Relaxed structures: Fd-3m LaRh2(100) on Pm-3m SrHg(110)

3 cells of LaRh2(100) on 4 of SrHg(110), with [001] along [001]; the film is strained by +3.5% and −2.4% in the plane and −0.4% along its normal. The learned potential PET-MAD placed the film on the substrate, for up to three pairs of terminations. DFT then relaxed up to 6 Å on each side of the interface, with the rest of the substrate held and the rest of the film rigid, and the same atoms of each slab alone.

The interface (20 Hg, 21 La, 42 Rh and 20 Sr atoms), relaxed in r2SCAN+rVV10:
103
Lattice="-7.8972 0 0 -3.9486 -11.1684 0 0 0 40.32" pbc="T T F"
Sr -7.901 -5.586 7.382
Sr -3.952 -5.586 7.382
Sr -3.952 -0.002 7.382
Sr -0.003 -0.002 7.382
Hg -9.88 -8.379 7.558
Hg -5.931 -8.379 7.558
Hg -5.931 -2.795 7.558
Hg -1.982 -2.795 7.558
Hg -9.873 -11.166 10.15
Hg -5.924 -11.166 10.15
Hg -5.924 -5.582 10.15
Hg -1.975 -5.582 10.15
Sr -7.897 -8.377 10.242
Sr -3.948 -8.377 10.242
Sr -7.897 -2.793 10.242
Sr -3.948 -2.793 10.242
Hg -9.872 -8.376 12.995
Hg -5.923 -8.376 12.995
Sr -7.897 -5.584 12.995
Sr -3.949 -5.584 12.995
Hg -5.923 -2.792 12.995
Hg -1.974 -2.792 12.995
Sr -3.949 0 12.995
Sr 0 0 12.995
Hg -5.675 -10.979 15.71
Sr -7.851 -8.369 15.666
Sr -3.913 -8.191 15.664
Sr -4.074 -2.852 15.736
Sr -8.013 -2.72 15.69
Hg -10.019 -11.137 15.87
Hg -9.71 -5.559 16.029
Hg -6.155 -5.533 15.978
Hg -9.967 -9.054 18.185
Sr -3.643 -0.075 18.243
Hg -2.058 -2.921 18.445
Hg -6.869 -3.73 18.469
Hg -5.094 -8.756 18.61
Sr -4.07 -5.457 18.68
Sr -7.72 -7.096 19.364
Sr -7.663 -0.502 19.482
Rh -10.686 -8.646 20.729
Rh -8.762 -10.635 20.791
Rh -8.631 -3.293 20.772
Rh -2.645 -1.287 20.75
Rh -4.895 -7.102 20.891
Rh -6.525 -4.886 20.873
La -5.322 -2.418 21.407
La -5.911 -9.676 21.692
La -9.802 -5.815 21.777
Rh -10.705 -10.563 22.558
Rh -8.765 -8.668 22.568
Rh -0.686 -1.33 22.568
Rh -6.815 -6.817 22.66
Rh -4.649 -5.107 22.67
Rh -2.701 -3.126 22.656
La -3.792 -7.854 23.63
La -7.604 -4.007 23.58
La -3.808 -0.382 23.592
Rh -4.753 -10.608 24.468
Rh -6.766 -8.735 24.506
Rh -8.737 -6.874 24.519
Rh -4.721 -3.146 24.503
Rh -6.672 -1.266 24.454
Rh -2.729 -4.981 24.558
La -1.752 -2.193 25.447
La -9.684 -9.673 25.462
La -5.735 -5.936 25.473
Rh -6.708 -10.591 26.409
Rh -4.744 -8.728 26.403
Rh -2.76 -6.868 26.409
Rh -8.693 -5.005 26.403
Rh -6.708 -3.145 26.409
Rh -4.744 -1.283 26.403
La -7.702 -7.8 27.354
La -3.753 -4.077 27.354
La -7.702 -0.355 27.354
Rh -8.677 -10.582 28.317
Rh -10.673 -8.755 28.309
Rh -4.728 -6.859 28.317
Rh -6.725 -5.032 28.309
Rh -8.677 -3.136 28.317
Rh -2.776 -1.31 28.309
La -5.732 -9.67 29.209
La -9.681 -5.947 29.209
La -5.732 -2.225 29.209
Rh -10.64 -10.629 30.238
Rh -8.718 -8.705 30.239
Rh -6.691 -6.906 30.238
Rh -4.769 -4.983 30.239
Rh -2.742 -3.183 30.238
Rh -0.82 -1.26 30.239
La -3.755 -7.812 31.032
La -7.704 -4.09 31.032
La -3.756 -0.367 31.032
Rh -4.732 -10.489 32.045
Rh -6.725 -8.852 32.033
Rh -8.681 -6.766 32.045
Rh -2.776 -5.129 32.033
Rh -4.732 -3.043 32.045
Rh -6.725 -1.406 32.033
La -9.684 -9.688 32.9
La -5.736 -5.965 32.9
La -1.787 -2.242 32.9

The strained slab of Fd-3m LaRh2(100) alone (21 La and 42 Rh atoms), relaxed in r2SCAN+rVV10:
63
Lattice="-7.8972 0 0 -3.9486 -11.1684 0 0 0 25.6" pbc="T T F"
Rh -8.784 -10.72 6.842
Rh -10.559 -8.574 6.843
Rh -4.837 -6.999 6.842
Rh -6.611 -4.851 6.843
Rh -8.783 -3.274 6.842
Rh -2.66 -1.127 6.843
La -5.724 -9.644 7.095
La -9.673 -5.922 7.101
La -5.722 -2.2 7.1
Rh -10.733 -10.575 8.539
Rh -8.608 -8.719 8.538
Rh -6.785 -6.851 8.539
Rh -4.66 -4.997 8.538
Rh -2.836 -3.129 8.538
Rh -0.711 -1.274 8.539
La -3.748 -7.787 9.409
La -7.695 -4.063 9.409
La -3.746 -0.34 9.409
Rh -6.658 -8.736 10.348
Rh -2.71 -5.013 10.347
Rh -4.784 -3.116 10.35
Rh -6.658 -1.29 10.348
Rh -4.784 -10.561 10.35
Rh -8.733 -6.838 10.35
La -9.669 -9.648 11.293
La -5.721 -5.925 11.293
La -1.772 -2.203 11.293
Rh -6.703 -10.576 12.294
Rh -4.739 -8.713 12.288
Rh -2.754 -6.853 12.294
Rh -8.687 -4.99 12.288
Rh -6.703 -3.13 12.294
Rh -4.739 -1.267 12.288
La -7.697 -7.785 13.239
La -3.748 -4.062 13.239
La -7.697 -0.339 13.239
Rh -8.671 -10.566 14.202
Rh -10.668 -8.74 14.194
Rh -4.723 -6.844 14.202
Rh -6.719 -5.017 14.194
Rh -8.671 -3.121 14.202
Rh -2.771 -1.294 14.194
La -5.727 -9.655 15.094
La -9.675 -5.932 15.094
La -5.727 -2.209 15.094
Rh -10.634 -10.614 16.123
Rh -8.712 -8.69 16.124
Rh -6.685 -6.891 16.123
Rh -4.763 -4.967 16.124
Rh -2.737 -3.168 16.123
Rh -0.815 -1.244 16.124
La -3.75 -7.797 16.918
La -7.699 -4.074 16.918
La -3.75 -0.351 16.918
Rh -4.727 -10.474 17.93
Rh -6.719 -8.837 17.919
Rh -8.675 -6.751 17.93
Rh -2.771 -5.114 17.919
Rh -4.727 -3.028 17.93
Rh -6.719 -1.391 17.919
La -9.679 -9.673 18.785
La -5.73 -5.95 18.785
La -1.782 -2.227 18.785

The interface (20 Hg, 21 La, 42 Rh and 20 Sr atoms), relaxed in r2SCAN+rVV10:
103
Lattice="-7.8972 0 0 -3.9486 -11.1684 0 0 0 40.32" pbc="T T F"
Sr -7.901 -5.586 7.229
Sr -3.952 -5.586 7.229
Sr -3.952 -0.002 7.229
Sr -0.003 -0.002 7.229
Hg -9.88 -8.379 7.406
Hg -5.931 -8.379 7.406
Hg -5.931 -2.795 7.406
Hg -1.982 -2.795 7.406
Hg -9.873 -11.166 9.998
Hg -5.924 -11.166 9.998
Hg -5.924 -5.582 9.998
Hg -1.975 -5.582 9.998
Sr -7.897 -8.377 10.089
Sr -3.948 -8.377 10.089
Sr -7.897 -2.793 10.089
Sr -3.948 -2.793 10.089
Hg -9.872 -8.376 12.843
Hg -5.923 -8.376 12.843
Sr -7.897 -5.584 12.843
Sr -3.949 -5.584 12.843
Hg -5.923 -2.792 12.843
Hg -1.974 -2.792 12.843
Sr -3.949 0 12.843
Sr 0 0 12.843
Sr -7.92 -8.322 15.454
Sr -4.046 -2.782 15.528
Sr -7.918 -2.67 15.534
Hg -5.868 -0.015 15.523
Hg -5.553 -5.757 15.618
Hg -2.221 -5.632 15.719
Sr -3.922 -8.601 15.755
Hg -2.156 -0.02 15.793
Sr -7.635 -5.371 17.908
Hg -2.222 -3.335 18.023
Hg -6.132 -8.322 18.085
Hg -5.336 -3.01 18.535
Sr -8.357 -10.791 18.607
Sr -0.694 -0.552 18.889
Sr -3.925 -6.116 19.052
Hg -8.916 -7.761 19.875
Rh -10.833 -9.719 20.32
Rh -3.084 -2.134 20.272
Rh -6.724 -6.183 20.466
La -9.363 -4.488 21.133
La -5.71 -8.705 21.216
La -5.822 -1.325 21.25
Rh -2.82 -7.632 22.031
Rh -2.88 -0.234 22.039
Rh -8.786 -9.537 22.081
Rh -4.714 -5.708 22.124
Rh -6.758 -4.016 22.072
Rh -0.86 -1.944 22.059
La -3.786 -10.507 23.083
La -7.823 -6.802 23.076
La -3.798 -3.113 23.052
Rh -6.755 -9.513 23.941
Rh -4.751 -7.633 23.929
Rh -2.74 -5.805 23.936
Rh -8.72 -3.891 23.971
Rh -6.722 -2.088 23.975
Rh -4.756 -0.213 23.95
La -5.778 -4.886 24.924
La -1.841 -1.144 24.918
La -9.735 -8.599 24.951
Rh -4.769 -9.506 25.848
Rh -6.737 -7.643 25.85
Rh -8.718 -5.784 25.848
Rh -2.788 -3.92 25.85
Rh -4.769 -2.061 25.848
Rh -6.737 -0.197 25.85
La -7.727 -10.435 26.801
La -3.778 -6.712 26.801
La -7.727 -2.99 26.801
Rh -10.693 -9.502 27.748
Rh -6.744 -5.779 27.748
Rh -2.795 -2.056 27.748
Rh -8.708 -7.642 27.754
Rh -4.76 -3.919 27.754
Rh -0.811 -0.196 27.754
La -5.699 -8.625 28.708
La -1.75 -4.902 28.708
La -5.699 -1.179 28.708
Rh -8.752 -9.501 29.684
Rh -2.773 -7.647 29.677
Rh -4.803 -5.778 29.684
Rh -6.722 -3.924 29.677
Rh -0.854 -2.055 29.684
Rh -2.773 -0.201 29.677
La -11.558 -10.511 30.603
La -7.609 -6.788 30.603
La -3.661 -3.065 30.603
Rh -6.758 -9.459 31.443
Rh -2.809 -5.736 31.443
Rh -6.758 -2.014 31.443
Rh -4.688 -7.723 31.492
Rh -8.636 -4.001 31.492
Rh -4.688 -0.278 31.492
La -9.645 -8.505 32.766
La -5.696 -4.782 32.766
La -1.748 -1.06 32.766
Rh -4.785 -9.937 33.068
Rh -8.733 -6.214 33.068
Rh -4.785 -2.491 33.068

The strained slab of Fd-3m LaRh2(100) alone (21 La and 42 Rh atoms), relaxed in r2SCAN+rVV10:
63
Lattice="-7.8972 0 0 -3.9486 -11.1684 0 0 0 25.6" pbc="T T F"
Rh -10.602 -9.971 6.544
Rh -6.653 -6.248 6.544
Rh -2.704 -2.526 6.544
La -5.82 -8.481 6.833
La -1.871 -4.758 6.833
La -5.82 -1.035 6.833
Rh -2.846 -7.732 8.105
Rh -6.795 -4.01 8.105
Rh -2.846 -0.287 8.105
Rh -8.64 -9.428 8.157
Rh -4.692 -5.705 8.157
Rh -0.743 -1.982 8.157
La -3.892 -10.489 9.03
La -7.84 -6.766 9.03
La -3.892 -3.043 9.03
Rh -6.67 -9.479 9.913
Rh -4.764 -7.614 9.938
Rh -2.721 -5.756 9.913
Rh -8.713 -3.891 9.938
Rh -6.67 -2.033 9.913
Rh -4.764 -0.168 9.938
La -9.727 -8.595 10.892
La -5.778 -4.873 10.892
La -1.83 -1.15 10.892
Rh -4.745 -9.487 11.844
Rh -6.712 -7.623 11.846
Rh -8.694 -5.764 11.844
Rh -2.764 -3.901 11.846
Rh -4.745 -2.041 11.844
Rh -6.712 -0.178 11.846
La -7.703 -10.416 12.797
La -3.754 -6.693 12.797
La -7.703 -2.97 12.797
Rh -10.668 -9.482 13.744
Rh -8.684 -7.622 13.749
Rh -6.72 -5.76 13.744
Rh -4.735 -3.899 13.749
Rh -2.771 -2.037 13.744
Rh -0.787 -0.177 13.749
La -5.674 -8.605 14.704
La -1.726 -4.882 14.704
La -5.674 -1.16 14.704
Rh -8.727 -9.481 15.68
Rh -2.749 -7.627 15.673
Rh -4.779 -5.758 15.68
Rh -6.698 -3.904 15.673
Rh -0.83 -2.035 15.68
Rh -2.749 -0.181 15.673
La -11.534 -10.491 16.598
La -7.585 -6.768 16.598
La -3.636 -3.046 16.598
Rh -6.734 -9.44 17.439
Rh -2.785 -5.717 17.439
Rh -6.734 -1.994 17.439
Rh -4.663 -7.704 17.488
Rh -8.612 -3.981 17.488
Rh -4.663 -0.258 17.488
La -9.621 -8.486 18.762
La -5.672 -4.763 18.762
La -1.724 -1.04 18.762
Rh -4.761 -9.917 19.064
Rh -8.709 -6.194 19.064
Rh -4.761 -2.472 19.064

The interface (20 Hg, 21 La, 42 Rh and 20 Sr atoms), relaxed in r2SCAN+rVV10:
103
Lattice="-7.8972 0 0 -3.9486 -11.1684 0 0 0 38.4" pbc="T T F"
Sr -7.901 -5.586 6.503
Sr -3.952 -5.586 6.503
Sr -3.952 -0.002 6.503
Sr -0.003 -0.002 6.503
Hg -9.88 -8.379 6.679
Hg -5.931 -8.379 6.679
Hg -5.931 -2.795 6.679
Hg -1.982 -2.795 6.679
Hg -9.873 -11.166 9.271
Hg -5.924 -11.166 9.271
Hg -5.924 -5.582 9.271
Hg -1.975 -5.582 9.271
Sr -7.897 -8.377 9.363
Sr -3.948 -8.377 9.363
Sr -7.897 -2.793 9.363
Sr -3.948 -2.793 9.363
Hg -9.872 -8.376 12.117
Hg -5.923 -8.376 12.117
Sr -7.897 -5.584 12.117
Sr -3.949 -5.584 12.117
Hg -5.923 -2.792 12.117
Hg -1.974 -2.792 12.117
Sr -3.949 0 12.117
Sr 0 0 12.117
Hg -1.608 -0.085 14.7
Sr -7.936 -8.316 14.761
Hg -6.02 -5.624 14.781
Sr -4.009 -2.884 14.807
Hg -6.157 -0.061 14.757
Hg -2.112 -5.594 14.877
Sr -4.006 -8.334 15.045
Sr -7.958 -2.952 15.254
Sr -3.76 -0.021 16.792
Sr -4.564 -5.314 17.683
Sr -8.694 -6.134 17.83
Hg -6.142 -8.384 17.853
Sr -11.748 -11.13 17.953
Hg -5.515 -2.317 18.045
Hg -2.437 -2.98 18.26
Hg -8.994 -9.108 18.699
La -3.734 -7.905 20.047
La -7.629 -3.7 19.965
La -3.551 -0.479 20.132
Rh -2.735 -5.112 20.542
Rh -6.718 -8.864 20.626
Rh -4.787 -3.448 20.657
Rh -6.642 -1.346 20.658
Rh -8.816 -7.164 20.79
Rh -4.762 -10.91 20.906
La -5.978 -6.125 21.677
La -9.774 -9.903 21.875
La -1.915 -2.499 21.931
Rh -4.84 -8.852 22.605
Rh -2.917 -6.917 22.606
Rh -8.766 -5.171 22.553
Rh -6.794 -3.253 22.636
Rh -4.759 -1.5 22.606
Rh -6.819 -10.668 22.678
La -7.835 -7.945 23.639
La -3.952 -4.32 23.616
La -7.84 -0.527 23.67
Rh -8.817 -10.784 24.549
Rh -10.768 -8.859 24.507
Rh -4.88 -7.041 24.526
Rh -6.824 -5.16 24.509
Rh -8.815 -3.335 24.538
Rh -2.872 -1.44 24.542
La -5.844 -9.811 25.477
La -9.792 -6.088 25.477
La -5.844 -2.365 25.477
Rh -10.774 -10.74 26.43
Rh -8.809 -8.878 26.424
Rh -6.825 -7.017 26.43
Rh -4.861 -5.155 26.424
Rh -2.876 -3.295 26.43
Rh -0.912 -1.432 26.424
La -3.873 -7.949 27.431
La -7.821 -4.226 27.431
La -3.873 -0.503 27.431
Rh -6.86 -8.874 28.345
Rh -2.911 -5.151 28.345
Rh -6.86 -1.428 28.345
Rh -4.826 -10.764 28.354
Rh -8.774 -7.041 28.354
Rh -4.826 -3.318 28.354
La -9.797 -9.816 29.324
La -5.849 -6.094 29.324
La -1.9 -2.371 29.324
Rh -6.777 -10.714 30.214
Rh -4.912 -8.912 30.214
Rh -2.829 -6.991 30.214
Rh -8.861 -5.19 30.214
Rh -6.777 -3.268 30.214
Rh -4.912 -1.467 30.214
La -7.826 -7.952 31.529
La -3.877 -4.229 31.529
La -7.826 -0.506 31.529
Rh -8.778 -10.672 31.903
Rh -10.803 -8.961 31.899
Rh -4.83 -6.95 31.903
Rh -6.855 -5.238 31.899
Rh -8.778 -3.227 31.903
Rh -2.906 -1.516 31.899

The strained slab of Fd-3m LaRh2(100) alone (21 La and 42 Rh atoms), relaxed in r2SCAN+rVV10:
63
Lattice="-7.8972 0 0 -3.9486 -11.1684 0 0 0 25.6" pbc="T T F"
La -4.506 -8.525 6.738
La -8.513 -4.85 6.683
La -4.489 -1.058 6.74
Rh -4.848 -10.833 7.809
Rh -6.806 -8.786 7.795
Rh -8.805 -7.124 7.802
Rh -2.871 -5.075 7.786
Rh -4.835 -3.369 7.804
Rh -6.793 -1.327 7.795
La -9.787 -9.749 8.812
La -5.854 -6.006 8.789
La -1.868 -2.311 8.793
Rh -6.904 -10.752 9.625
Rh -2.963 -7.022 9.63
Rh -6.901 -3.304 9.617
Rh -4.887 -8.937 9.707
Rh -8.836 -5.217 9.691
Rh -4.875 -1.495 9.71
La -7.799 -7.941 10.679
La -3.853 -4.22 10.675
La -7.801 -0.501 10.68
Rh -8.833 -10.743 11.549
Rh -4.888 -7.017 11.543
Rh -8.837 -3.302 11.544
Rh -10.797 -8.872 11.554
Rh -6.847 -5.149 11.552
Rh -2.895 -1.429 11.552
La -5.865 -9.82 12.514
La -9.813 -6.097 12.514
La -5.865 -2.374 12.514
Rh -10.795 -10.749 13.467
Rh -8.83 -8.887 13.461
Rh -6.846 -7.027 13.467
Rh -4.882 -5.164 13.461
Rh -2.897 -3.304 13.467
Rh -0.933 -1.441 13.461
La -3.893 -7.958 14.468
La -7.842 -4.235 14.468
La -3.893 -0.512 14.468
Rh -4.847 -10.773 15.391
Rh -6.881 -8.883 15.382
Rh -8.795 -7.05 15.391
Rh -2.932 -5.16 15.382
Rh -4.847 -3.327 15.391
Rh -6.881 -1.437 15.382
La -9.818 -9.826 16.36
La -5.87 -6.103 16.36
La -1.921 -2.38 16.36
Rh -6.798 -10.723 17.25
Rh -4.933 -8.921 17.251
Rh -2.85 -7 17.25
Rh -8.882 -5.199 17.251
Rh -6.799 -3.277 17.25
Rh -4.933 -1.476 17.251
La -7.847 -7.961 18.566
La -3.898 -4.238 18.566
La -7.847 -0.515 18.566
Rh -8.799 -10.682 18.94
Rh -10.824 -8.97 18.936
Rh -4.851 -6.959 18.94
Rh -6.876 -5.247 18.936
Rh -8.8 -3.236 18.94
Rh -2.927 -1.525 18.936
